Relaxed crystal structures

Nb3Ru4Zn (P4/mmm), relaxed in r2SCAN:
{"group": "P4/mmm", "cell": {"a": 4.409, "c": 6.226}, "sites": [["Nb", "1a", 0, 0, 0], ["Nb", "1b", 0, 0, 0.5], ["Nb", "1c", 0.5, 0.5, 0], ["Ru", "4i", 0, 0.5, 0.2523], ["Zn", "1d", 0.5, 0.5, 0.5]]}

NbIrZn (P-62m), relaxed in r2SCAN:
{"group": "P-62m", "cell": {"a": 7.402, "c": 2.889}, "sites": [["Nb", "3f", 0.3674, 0, 0], ["Ir", "1a", 0, 0, 0], ["Ir", "2d", "1/3", "2/3", 0.5], ["Zn", "3g", 0.7054, 0, 0.5]]}

NbIrZn (F-43m), relaxed in r2SCAN:
{"group": "F-43m", "cell": {"a": 6.01}, "sites": [["Nb", "4a", 0, 0, 0], ["Zn", "4b", 0.5, 0.5, 0.5], ["Ir", "4c", 0.25, 0.25, 0.25]]}

NbZn5 (Cmmm), relaxed in r2SCAN:
{"group": "Cmmm", "cell": {"a": 3.904, "b": 11.243, "c": 4.009}, "sites": [["Nb", "2a", 0, 0, 0], ["Zn", "2c", 0.5, 0, 0.5], ["Zn", "4i", 0, 0.3226, 0], ["Zn", "4j", 0, 0.1624, 0.5]]}

NbZn5 (P4/mmm), relaxed in r2SCAN:
{"group": "P4/mmm", "cell": {"a": 3.946, "c": 11.281}, "sites": [["Nb", "2g", 0, 0, 0.1696], ["Zn", "2f", 0, 0.5, 0], ["Zn", "2h", 0.5, 0.5, 0.173], ["Zn", "4i", 0, 0.5, 0.3411], ["Zn", "1b", 0, 0, 0.5], ["Zn", "1d", 0.5, 0.5, 0.5]]}
